Relaxed structures from a DFT study of these cases:
- MoCl5 adsorbed on a full inhibitor layer of acetylacetone (enol) (bound by Hacac + OH* → C5H7O2* + H2O; 2.0 per nm²) on amorphous TiO2 with 4.1 OH per nm²
- the reaction MoCl5 → MoCl4* + Cl* at a full inhibitor layer of acetylacetone (enol) (bound by Hacac + OH* → C5H7O2* + H2O; 2.0 per nm²) on amorphous TiO2 with 4.1 OH per nm²
- the reaction [C5H7O2]* + MoCl5 → Cl* + [C5H7O2]MoCl4* at a full inhibitor layer of acetylacetone (enol) (bound by Hacac + OH* → C5H7O2* + H2O; 2.0 per nm²) on amorphous TiO2 with 4.1 OH per nm²
- the reaction O-H* + MoCl5 → O-MoCl4* + HCl at a full inhibitor layer of acetylacetone (enol) (bound by Hacac + OH* → C5H7O2* + H2O; 2.0 per nm²) on amorphous TiO2 with 4.1 OH per nm²
- MoCl5 adsorbed on a full inhibitor layer of acetylacetone (enol) (bound by Hacac + OH* → C5H7O2* + H2O; 2.0 per nm²), less one molecule per cell, on amorphous TiO2 with 4.1 OH per nm²
- the reaction O-H* + MoCl5 → O-MoCl4* + HCl at a full inhibitor layer of acetylacetone (enol) (bound by Hacac + OH* → C5H7O2* + H2O; 2.0 per nm²), less one molecule per cell, on amorphous TiO2 with 4.1 OH per nm²
- the reaction MoCl5 → MoCl4* + Cl* at a full inhibitor layer of acetylacetone (enol) (bound by Hacac + OH* → C5H7O2* + H2O; 2.0 per nm²), less one molecule per cell, on amorphous TiO2 with 4.1 OH per nm²

They can include metastable forms and reference structures, such as a clean host or a free molecule. Learned potentials proposed many of the starting structures, and made any amorphous part.

A slab (C15Cl5H24MoO78Ti36, net moment 1 μB), relaxed in r2SCAN+rVV10 with the first 47 atoms held:
159
Lattice="13 0 0 -6.5 11.2583 0 0 0 27.5" pbc="T T F"
O 7.145 3.862 6
O -3.152 5.491 6.403
O 4.19 3.112 6.476
O 3.922 0.177 6.751
Ti 8.773 4.061 6.781
O -2.293 8.465 6.923
O 9.6 2.466 7.042
Ti 5.65 3.967 7.069
Ti -2.344 6.75 7.476
Ti 3.905 1.723 7.724
O 5.365 5.664 7.66
Ti -2.189 10.043 7.885
O -0.652 6.258 7.987
Ti 9.406 1.253 8.396
O 8.118 4.448 8.43
O 4.618 8.38 8.356
O 4.009 11.092 8.418
O 5.609 2.754 8.466
O 7.615 0.843 8.588
O 2.293 1.978 8.579
O -0.467 9.516 8.633
O -3.709 9.711 8.83
Ti 5.281 6.845 9.042
O 4.681 0.531 9.054
O -3.212 6.684 9.059
O 7.301 7.459 9.077
O 1.489 4.777 9.332
O 6.505 10.214 9.357
Ti 4.756 9.804 9.48
Ti 6.247 1.338 9.596
Ti 8.244 5.801 9.605
Ti 0.101 5.889 9.558
Ti -5.105 9.102 9.731
O 9.809 2.031 9.945
O 3.756 6.204 9.909
Ti 1.299 1.832 10.098
Ti 0.307 9.35 10.187
O 2.165 9.78 10.227
O -0.526 1.768 10.281
O 6.402 5.481 10.282
O 0.693 7.411 10.531
Ti 2.87 4.807 10.566
O -1.097 5.112 10.661
O 4.293 3.589 10.766
O 5.373 8.192 10.752
O -0.17 11.157 10.923
O 1.778 0.325 10.963
O 6.804 2.549 11.11
Ti 10.978 1.449 11.21
O 8.894 5.059 11.165
O 1.81 3.083 11.334
O -1.383 9.014 11.293
O 4.413 10.745 11.288
Ti 5.822 4.223 11.413
O -4.437 8.853 11.472
Ti -2.45 4.997 11.835
Ti 2.67 10.128 11.968
O 10.697 3.107 12.148
O 1.929 5.503 12.105
O 8.841 0.76 12.176
O 4.645 5.543 12.266
Ti 1.522 7.299 12.286
O 3.119 8.096 12.26
Ti -2.849 8.645 12.314
Ti 5.088 7.461 12.35
O 0.945 9.345 12.423
O -2.451 6.828 12.494
Ti 2.114 0.06 12.749
Ti 7.543 1.869 12.732
Ti -0.709 10.429 12.677
O -2.689 10.628 12.804
O 6.823 6.946 12.935
O 11.84 1.225 13.142
Ti 1.853 3.396 13.199
O 6.262 3.899 13.334
O 5.53 8.982 13.336
O 6.427 0.696 13.546
O 2.16 1.638 13.559
O -2.139 4.845 13.776
O -5.659 10.443 13.754
Ti 5.29 10.778 13.834
Ti -1.476 3.066 13.887
O 0.562 6.908 13.934
O 3.461 10.28 13.867
O 0.256 3.661 13.979
O -3.775 8.252 14.041
Ti 7.292 8.352 13.966
O -1.057 9.151 14.012
O 8.416 2.745 14.143
Ti 4.705 5.005 14.075
H 0.348 5.971 14.072
O 3.205 4.024 14.225
Ti -2.899 6.537 14.393
O 4.384 6.778 14.376
H 7.618 0.351 15.028
Ti 7.431 4.323 14.953
O 8.59 5.67 14.954
Ti -0.223 8.224 15.342
O 1.545 8.958 15.313
O 10.787 2.633 15.468
O 8.38 0.426 15.634
O 5.867 5.085 15.568
O -1.685 7.031 15.571
O 6.716 7.928 15.588
O 4.973 11.021 15.647
Ti 2.973 9.869 15.706
Ti 9.088 2.161 15.965
Ti 5.095 7.122 16.105
H 12.104 0.081 16.316
Cl -3.582 10.656 16.28
O 4.11 8.574 16.357
O 7.912 3.409 16.49
O -0.63 9.672 16.637
H 2.618 3.187 16.702
O 3.525 5.882 16.702
H 1.486 4.493 17.023
O 0.406 7.207 17.048
C 2.358 3.972 17.42
C 3.518 4.91 17.511
Cl 0.468 1.135 17.596
O 9.66 1.712 17.74
O 2.751 10.344 17.675
H 5.274 0.544 17.826
O 5.784 6.6 17.887
C -0.366 9.847 17.871
H 6.996 0.474 18.181
C 0.376 7.527 18.266
Mo -4.54 10.692 18.258
H 2.133 3.493 18.371
C 4.551 4.67 18.438
C -0.467 11.248 18.377
C 5.636 5.524 18.574
H -1.429 3.196 18.683
C 0.031 8.812 18.724
Cl 6.688 9.417 18.684
C 10.344 1.48 18.79
H 3.783 8.224 18.769
C 3.391 10.308 18.764
H 7.597 4.879 18.941
H 0.212 5.557 19.045
H 4.489 3.796 19.072
H 1.828 6.239 19.137
Cl -3.176 9.076 19.169
C 10.467 0.204 19.335
C 0.767 6.471 19.258
H 5.831 0.026 19.446
C 10.974 2.674 19.433
C 6.743 5.225 19.533
C 3.485 8.998 19.479
Cl 2.748 0.904 19.792
H 10.187 3.363 19.751
H 2.484 8.739 19.835
H 0.096 9.023 19.782
H 7.05 6.137 20.047
H 11.03 0.098 20.251
H 11.599 2.409 20.283
H 6.473 4.452 20.251
H 0.585 6.783 20.285
H 4.168 9.028 20.325

A slab (C15Cl5H24MoO78Ti36, net moment 1 μB), relaxed in r2SCAN+rVV10 with the first 47 atoms held:
159
Lattice="13 0 0 -6.5 11.2583 0 0 0 27.5" pbc="T T F"
O 7.145 3.862 6
O -3.152 5.491 6.403
O 4.19 3.112 6.476
O 3.922 0.177 6.751
Ti 8.773 4.061 6.781
O -2.293 8.465 6.923
O 9.6 2.466 7.042
Ti 5.65 3.967 7.069
Ti -2.344 6.75 7.476
Ti 3.905 1.723 7.724
O 5.365 5.664 7.66
Ti -2.189 10.043 7.885
O -0.652 6.258 7.987
Ti 9.406 1.253 8.396
O 8.118 4.448 8.43
O 4.618 8.38 8.356
O 4.009 11.092 8.418
O 5.609 2.754 8.466
O 7.615 0.843 8.588
O 2.293 1.978 8.579
O -0.467 9.516 8.633
O -3.709 9.711 8.83
Ti 5.281 6.845 9.042
O 4.681 0.531 9.054
O -3.212 6.684 9.059
O 7.301 7.459 9.077
O 1.489 4.777 9.332
O 6.505 10.214 9.357
Ti 4.756 9.804 9.48
Ti 6.247 1.338 9.596
Ti 8.244 5.801 9.605
Ti 0.101 5.889 9.558
Ti -5.105 9.102 9.731
O 9.809 2.031 9.945
O 3.756 6.204 9.909
Ti 1.299 1.832 10.098
Ti 0.307 9.35 10.187
O 2.165 9.78 10.227
O -0.526 1.768 10.281
O 6.402 5.481 10.282
O 0.693 7.411 10.531
Ti 2.87 4.807 10.566
O -1.097 5.112 10.661
O 4.293 3.589 10.766
O 5.373 8.192 10.752
O -0.17 11.157 10.923
O 1.778 0.325 10.963
O 6.797 2.55 11.116
Ti 10.978 1.437 11.205
O 8.887 5.038 11.158
O 1.809 3.087 11.333
O -1.394 9.01 11.254
O 4.399 10.74 11.266
Ti 5.817 4.23 11.419
O -4.424 8.869 11.474
Ti -2.456 4.981 11.823
Ti 2.679 10.121 11.965
O 10.7 3.091 12.142
O 1.929 5.509 12.102
O 8.841 0.756 12.177
O 4.64 5.558 12.269
Ti 1.516 7.3 12.29
O 3.117 8.108 12.275
Ti -2.824 8.644 12.316
Ti 5.086 7.476 12.354
O 0.94 9.35 12.416
O -2.477 6.814 12.472
Ti 2.12 0.053 12.749
Ti 7.545 1.862 12.728
Ti -0.712 10.439 12.659
O -2.677 10.651 12.778
O 6.813 6.959 12.945
O 11.824 1.201 13.154
Ti 1.851 3.393 13.198
O 6.244 3.913 13.343
O 5.532 9.011 13.331
O 2.16 1.639 13.549
O 6.434 0.68 13.552
O -2.152 4.832 13.762
O -5.634 10.436 13.786
Ti -1.48 3.05 13.879
O 0.554 6.899 13.928
O -1.123 9.074 13.905
O 3.468 10.312 13.894
Ti 5.315 10.778 13.903
O 0.25 3.652 13.973
H 0.308 5.967 14.047
O -3.786 8.235 14.045
Ti 7.296 8.364 13.974
O 8.398 2.75 14.137
Ti 4.692 5.018 14.081
O 3.193 4.038 14.234
Ti -2.917 6.517 14.368
O 4.371 6.795 14.391
H 7.602 0.364 14.99
Ti 7.409 4.321 14.962
O 8.573 5.663 14.962
Ti -0.276 8.251 15.302
O 1.504 8.95 15.266
O 10.772 2.627 15.453
O -1.692 7.003 15.54
O 8.353 0.428 15.616
O 5.847 5.089 15.579
O 6.689 7.959 15.596
Ti 2.914 9.872 15.688
O 5.082 11.032 15.727
Ti 9.075 2.157 15.96
Ti 5.068 7.148 16.119
O 4.107 8.624 16.362
O -0.782 9.812 16.413
H 5.664 10.61 16.377
O 7.902 3.398 16.495
H 2.35 3.432 16.701
O 3.489 5.951 16.755
O 0.231 7.441 17.134
Cl -3.677 8.59 17.33
H 1.366 4.733 17.351
H 6.473 0.842 17.508
C 2.247 4.12 17.548
H 4.726 0.654 17.573
C 3.466 4.989 17.579
O 9.688 1.649 17.697
C -0.654 10.1 17.654
O 2.62 10.292 17.654
O 5.815 6.596 17.877
C 5.665 0.285 17.992
Cl -5.58 11.113 18.002
H -0.925 2.697 18.054
C 0.031 7.838 18.314
H 2.123 3.534 18.459
C 4.527 4.705 18.456
C 5.657 5.51 18.548
C 10.567 1.327 18.568
C -0.372 9.149 18.632
C 3.297 10.248 18.721
H 7.618 4.808 18.798
H 3.565 8.159 18.922
C 11.527 2.403 18.955
H 5.697 0.469 19.064
H 4.459 3.834 19.092
C 10.6 0.065 19.152
Mo -4.495 9.422 19.189
H 10.974 3.282 19.292
H -0.421 6.003 19.259
H 1.282 6.436 19.318
C 6.793 5.133 19.441
C 0.27 6.836 19.405
C 3.205 8.996 19.529
H -0.77 2.078 19.719
H 2.15 8.811 19.736
H -0.419 9.443 19.672
H 7.142 5.997 20.006
H 4.763 11.168 19.991
H 6.534 4.319 20.116
Cl 6.562 8.821 20.106
Cl -3.388 11.025 20.319
H 0.117 7.256 20.397
Cl -3.375 7.827 20.452
H 3.758 9.05 20.464

A slab (C15Cl5H24MoO78Ti36, net moment 1 μB), relaxed in r2SCAN+rVV10 with the first 47 atoms held:
159
Lattice="13 0 0 -6.5 11.2583 0 0 0 27.5" pbc="T T F"
O 7.145 3.862 6
O -3.152 5.491 6.403
O 4.19 3.112 6.476
O 3.922 0.177 6.751
Ti 8.773 4.061 6.781
O -2.293 8.465 6.923
O 9.6 2.466 7.042
Ti 5.65 3.967 7.069
Ti -2.344 6.75 7.476
Ti 3.905 1.723 7.724
O 5.365 5.664 7.66
Ti -2.189 10.043 7.885
O -0.652 6.258 7.987
Ti 9.406 1.253 8.396
O 8.118 4.448 8.43
O 4.618 8.38 8.356
O 4.009 11.092 8.418
O 5.609 2.754 8.466
O 7.615 0.843 8.588
O 2.293 1.978 8.579
O -0.467 9.516 8.633
O -3.709 9.711 8.83
Ti 5.281 6.845 9.042
O 4.681 0.531 9.054
O -3.212 6.684 9.059
O 7.301 7.459 9.077
O 1.489 4.777 9.332
O 6.505 10.214 9.357
Ti 4.756 9.804 9.48
Ti 6.247 1.338 9.596
Ti 8.244 5.801 9.605
Ti 0.101 5.889 9.558
Ti -5.105 9.102 9.731
O 9.809 2.031 9.945
O 3.756 6.204 9.909
Ti 1.299 1.832 10.098
Ti 0.307 9.35 10.187
O 2.165 9.78 10.227
O -0.526 1.768 10.281
O 6.402 5.481 10.282
O 0.693 7.411 10.531
Ti 2.87 4.807 10.566
O -1.097 5.112 10.661
O 4.293 3.589 10.766
O 5.373 8.192 10.752
O -0.17 11.157 10.923
O 1.778 0.325 10.963
O 6.805 2.55 11.109
Ti 10.978 1.45 11.21
O 8.895 5.06 11.165
O 1.81 3.082 11.335
O -1.382 9.014 11.294
O 4.414 10.745 11.289
Ti 5.822 4.223 11.413
O -4.439 8.851 11.471
Ti -2.449 4.997 11.836
Ti 2.67 10.128 11.968
O 10.698 3.107 12.149
O 1.929 5.503 12.105
O 8.841 0.76 12.175
O 4.644 5.542 12.266
Ti 1.522 7.298 12.287
Ti 5.087 7.46 12.349
O 3.119 8.096 12.26
Ti -2.851 8.644 12.311
O 0.946 9.345 12.424
O -2.448 6.828 12.493
Ti 2.115 0.061 12.748
Ti 7.543 1.869 12.731
Ti -0.707 10.427 12.68
O -2.69 10.625 12.804
O 6.821 6.945 12.935
O 11.842 1.225 13.141
Ti 1.855 3.395 13.201
O 6.263 3.899 13.333
O 5.531 8.983 13.332
O 6.426 0.697 13.546
O 2.165 1.638 13.561
O -2.134 4.846 13.777
O -5.658 10.444 13.753
Ti 5.291 10.779 13.83
Ti -1.476 3.067 13.889
O 0.562 6.909 13.934
O 3.463 10.281 13.867
O 0.259 3.657 13.982
O -3.773 8.253 14.037
Ti 7.293 8.354 13.96
O -1.052 9.158 14.02
O 8.419 2.745 14.14
Ti 4.706 5.006 14.076
H 0.345 5.973 14.073
O 3.207 4.025 14.227
Ti -2.895 6.54 14.393
O 4.379 6.777 14.379
Ti 7.436 4.325 14.949
H 7.618 0.352 15.028
O 8.594 5.671 14.953
Ti -0.218 8.224 15.349
O 1.548 8.961 15.311
O 10.788 2.63 15.469
O 8.38 0.426 15.635
O 5.874 5.091 15.565
O -1.685 7.034 15.572
O 6.719 7.936 15.584
O 4.976 11.017 15.646
Ti 2.975 9.87 15.706
Ti 9.086 2.162 15.964
Ti 5.102 7.124 16.104
H 12.109 0.091 16.306
Cl -3.547 10.634 16.259
O 4.108 8.569 16.358
O 7.912 3.411 16.486
H 2.766 3.134 16.733
O 3.567 5.864 16.737
O -0.621 9.654 16.657
O 0.421 7.189 17.036
H 1.586 4.393 17.06
C 2.478 3.908 17.454
C 3.603 4.888 17.542
Cl 0.517 1.146 17.552
O 9.656 1.72 17.743
O 2.765 10.348 17.673
H 5.305 0.521 17.853
O 5.826 6.635 17.884
C -0.349 9.818 17.892
H 7.022 0.436 18.232
Mo -4.523 10.681 18.228
C 0.404 7.5 18.257
H 2.276 3.419 18.406
C -0.448 11.215 18.409
C 4.65 4.679 18.46
H -1.474 3.254 18.6
C 5.711 5.566 18.586
C 0.055 8.778 18.731
Cl 6.687 9.439 18.659
C 10.38 1.484 18.764
H 3.824 8.234 18.772
C 3.419 10.314 18.754
H 7.705 5.032 18.967
H 0.285 5.517 19.009
H 4.618 3.806 19.098
H 1.887 6.231 19.103
Cl -3.182 9.046 19.139
C 0.822 6.44 19.233
C 10.515 0.208 19.307
C 11.04 2.674 19.387
C 3.512 9.008 19.476
H -0.664 11.243 19.476
C 6.825 5.319 19.551
Cl 2.756 0.87 19.785
H 10.271 3.312 19.831
H 2.507 8.742 19.815
H 0.126 8.977 19.791
H -1.233 2.394 20.146
H 7.072 6.242 20.077
H 11.105 0.101 20.206
H 6.594 4.526 20.26
H 0.638 6.733 20.265
H 4.183 9.045 20.331

A slab (C15H24O78Ti36), relaxed in r2SCAN+rVV10 with the first 47 atoms held:
153
Lattice="13 0 0 -6.5 11.2583 0 0 0 27.5" pbc="T T F"
O 7.145 3.862 6
O -3.152 5.491 6.403
O 4.19 3.112 6.476
O 3.922 0.177 6.751
Ti 8.773 4.061 6.781
O -2.293 8.465 6.923
O 9.6 2.466 7.042
Ti 5.65 3.967 7.069
Ti -2.344 6.75 7.476
Ti 3.905 1.723 7.724
O 5.365 5.664 7.66
Ti -2.189 10.043 7.885
O -0.652 6.258 7.987
Ti 9.406 1.253 8.396
O 8.118 4.448 8.43
O 4.618 8.38 8.356
O 4.009 11.092 8.418
O 5.609 2.754 8.466
O 7.615 0.843 8.588
O 2.293 1.978 8.579
O -0.467 9.516 8.633
O -3.709 9.711 8.83
Ti 5.281 6.845 9.042
O 4.681 0.531 9.054
O -3.212 6.684 9.059
O 7.301 7.459 9.077
O 1.489 4.777 9.332
O 6.505 10.214 9.357
Ti 4.756 9.804 9.48
Ti 6.247 1.338 9.596
Ti 8.244 5.801 9.605
Ti 0.101 5.889 9.558
Ti -5.105 9.102 9.731
O 9.809 2.031 9.945
O 3.756 6.204 9.909
Ti 1.299 1.832 10.098
Ti 0.307 9.35 10.187
O 2.165 9.78 10.227
O -0.526 1.768 10.281
O 6.402 5.481 10.282
O 0.693 7.411 10.531
Ti 2.87 4.807 10.566
O -1.097 5.112 10.661
O 4.293 3.589 10.766
O 5.373 8.192 10.752
O -0.17 11.157 10.923
O 1.778 0.325 10.963
O 6.791 2.551 11.126
Ti 10.98 1.431 11.203
O 8.887 5.034 11.157
O 1.806 3.086 11.338
O -1.386 9 11.251
O 4.392 10.738 11.261
Ti 5.811 4.238 11.426
O -4.41 8.842 11.459
Ti -2.458 4.972 11.823
Ti 2.687 10.111 11.962
O 10.694 3.08 12.142
O 1.931 5.517 12.096
O 8.839 0.746 12.182
O 4.639 5.57 12.269
Ti 1.508 7.3 12.294
O 3.113 8.124 12.288
Ti -2.819 8.627 12.311
Ti 5.087 7.491 12.362
O 0.939 9.347 12.415
O -2.471 6.799 12.476
Ti 2.144 0.068 12.745
Ti 7.538 1.844 12.724
Ti -0.709 10.421 12.661
O -2.667 10.639 12.769
O 6.812 6.976 12.934
O 11.849 1.199 13.145
Ti 1.848 3.389 13.205
O 5.53 9.034 13.339
O 6.223 3.929 13.358
O 6.422 0.668 13.554
O 2.174 1.646 13.573
O -5.587 10.415 13.739
O -2.174 4.813 13.766
Ti -1.484 3.038 13.875
O 0.522 6.87 13.909
O -1.129 9.055 13.907
Ti 5.348 10.795 13.934
O 0.245 3.655 13.976
H 0.304 5.93 14.021
O -3.779 8.222 14.036
Ti 7.31 8.376 13.963
O 3.477 10.365 13.954
Ti 4.684 5.036 14.086
O 8.359 2.733 14.151
O 3.184 4.059 14.234
Ti -2.94 6.5 14.369
O 4.373 6.821 14.373
O 8.542 5.653 14.938
H 7.516 0.388 15.008
Ti 7.38 4.317 14.98
O 1.446 8.93 15.227
Ti -0.332 8.192 15.309
O 10.748 2.573 15.426
O 5.83 5.109 15.597
O -1.717 6.95 15.561
O 6.696 7.979 15.589
O 8.256 0.424 15.651
Ti 2.803 9.884 15.668
O 5.388 11.063 15.742
Ti 9.042 2.142 15.958
Ti 5.059 7.212 16.091
O 4.129 8.717 16.286
H 5.614 10.288 16.281
O 7.908 3.403 16.515
O -0.895 9.647 16.502
H 2.475 3.407 16.68
O 3.469 6.005 16.703
H 1.376 4.697 17.143
O 0.332 7.329 17.079
C 2.257 4.141 17.463
H -0.754 2.423 17.615
C 3.43 5.069 17.554
H 4.255 0.187 17.715
O 9.728 1.579 17.66
O 2.574 10.242 17.66
C -0.852 9.841 17.767
H 5.939 0.668 17.868
O 5.722 6.743 17.902
C -1.304 11.197 18.207
C 0.148 7.661 18.282
C 10.72 1.209 18.379
H 2.071 3.611 18.397
C 4.432 4.867 18.519
C -1.207 2.224 18.592
C 5.527 5.715 18.643
C 3.397 10.16 18.621
H 3.449 8.048 18.726
C -0.413 8.889 18.678
H -1.644 3.163 18.936
C 4.287 11.2 18.947
H 7.475 5.104 19.148
H 4.342 4.032 19.201
H -0.007 5.746 19.178
H 1.619 6.41 19.186
H 5.091 0.012 19.287
H -0.443 1.881 19.287
C 0.567 6.664 19.324
C 3.392 8.894 19.414
C 6.583 5.462 19.672
H -0.472 9.116 19.733
H 5.068 11.003 19.667
H 2.432 8.828 19.935
H 4.201 8.846 20.14
H 6.852 6.398 20.165
H 0.408 7.031 20.336
H 6.281 4.719 20.406

A slab (C15H24O78Ti36), relaxed in r2SCAN+rVV10 with the first 47 atoms held:
153
Lattice="13 0 0 -6.5 11.2583 0 0 0 27.5" pbc="T T F"
O 7.145 3.862 6
O -3.152 5.491 6.403
O 4.19 3.112 6.476
O 3.922 0.177 6.751
Ti 8.773 4.061 6.781
O -2.293 8.465 6.923
O 9.6 2.466 7.042
Ti 5.65 3.967 7.069
Ti -2.344 6.75 7.476
Ti 3.905 1.723 7.724
O 5.365 5.664 7.66
Ti -2.189 10.043 7.885
O -0.652 6.258 7.987
Ti 9.406 1.253 8.396
O 8.118 4.448 8.43
O 4.618 8.38 8.356
O 4.009 11.092 8.418
O 5.609 2.754 8.466
O 7.615 0.843 8.588
O 2.293 1.978 8.579
O -0.467 9.516 8.633
O -3.709 9.711 8.83
Ti 5.281 6.845 9.042
O 4.681 0.531 9.054
O -3.212 6.684 9.059
O 7.301 7.459 9.077
O 1.489 4.777 9.332
O 6.505 10.214 9.357
Ti 4.756 9.804 9.48
Ti 6.247 1.338 9.596
Ti 8.244 5.801 9.605
Ti 0.101 5.889 9.558
Ti -5.105 9.102 9.731
O 9.809 2.031 9.945
O 3.756 6.204 9.909
Ti 1.299 1.832 10.098
Ti 0.307 9.35 10.187
O 2.165 9.78 10.227
O -0.526 1.768 10.281
O 6.402 5.481 10.282
O 0.693 7.411 10.531
Ti 2.87 4.807 10.566
O -1.097 5.112 10.661
O 4.293 3.589 10.766
O 5.373 8.192 10.752
O -0.17 11.157 10.923
O 1.778 0.325 10.963
O 6.79 2.552 11.126
Ti 10.98 1.431 11.203
O 8.886 5.034 11.157
O 1.806 3.085 11.339
O -1.386 9 11.251
O 4.392 10.738 11.261
Ti 5.811 4.238 11.426
O -4.411 8.841 11.459
Ti -2.458 4.972 11.822
Ti 2.687 10.111 11.962
O 10.694 3.08 12.142
O 1.931 5.517 12.096
O 8.839 0.746 12.182
O 4.639 5.57 12.269
Ti 1.508 7.3 12.294
O 3.113 8.124 12.288
Ti -2.819 8.627 12.311
Ti 5.087 7.491 12.362
O 0.939 9.347 12.416
O -2.472 6.799 12.476
Ti 2.145 0.068 12.745
Ti 7.538 1.844 12.724
Ti -0.709 10.421 12.661
O -2.666 10.639 12.768
O 6.812 6.976 12.935
O 11.85 1.199 13.144
Ti 1.848 3.387 13.206
O 5.53 9.034 13.339
O 6.223 3.929 13.359
O 6.422 0.668 13.554
O 2.176 1.645 13.576
O -5.587 10.415 13.738
O -2.174 4.812 13.765
Ti -1.483 3.038 13.875
O 0.522 6.87 13.909
O -1.129 9.055 13.906
Ti 5.348 10.795 13.934
O 0.246 3.655 13.976
H 0.304 5.93 14.021
O -3.779 8.222 14.035
Ti 7.31 8.376 13.963
O 3.477 10.365 13.954
Ti 4.684 5.037 14.087
O 8.359 2.733 14.151
O 3.184 4.059 14.234
Ti -2.94 6.499 14.368
O 4.373 6.822 14.373
O 8.542 5.653 14.939
H 7.516 0.389 15.008
Ti 7.379 4.317 14.981
O 1.445 8.931 15.226
Ti -0.332 8.192 15.307
O 10.749 2.574 15.425
O 5.83 5.11 15.598
O -1.717 6.95 15.56
O 6.696 7.979 15.589
O 8.256 0.424 15.65
Ti 2.802 9.884 15.667
O 5.389 11.062 15.741
Ti 9.042 2.142 15.957
Ti 5.059 7.213 16.09
O 4.128 8.718 16.285
H 5.612 10.286 16.28
O 7.908 3.403 16.515
O -0.897 9.647 16.5
H 2.48 3.403 16.684
O 3.468 6.005 16.7
H 1.376 4.694 17.133
O 0.331 7.33 17.078
C 2.256 4.141 17.462
H -0.753 2.418 17.608
C 3.427 5.071 17.554
H 4.246 0.184 17.708
O 9.73 1.579 17.659
O 2.572 10.242 17.659
C -0.858 9.839 17.765
H 5.929 0.666 17.871
O 5.717 6.748 17.904
C -1.315 11.194 18.205
C 0.142 7.66 18.28
C 10.723 1.206 18.376
H 2.065 3.616 18.398
C 4.425 4.874 18.525
C -1.201 2.218 18.586
C 3.395 10.159 18.619
C 5.517 5.725 18.651
H 3.446 8.048 18.727
C -0.421 8.886 18.676
H -1.633 3.157 18.936
C 4.288 11.197 18.944
H 4.333 4.043 19.21
H 7.464 5.128 19.177
H -0.011 5.742 19.169
H 1.613 6.41 19.188
H 5.075 0.008 19.285
H -0.435 1.871 19.277
C 0.559 6.661 19.322
C 3.387 8.893 19.414
C 6.566 5.483 19.69
H -0.484 9.112 19.731
H 5.07 10.999 19.664
H 2.424 8.827 19.93
H 4.193 8.845 20.144
H 6.823 6.422 20.181
H 0.394 7.023 20.335
H 6.261 4.741 20.424
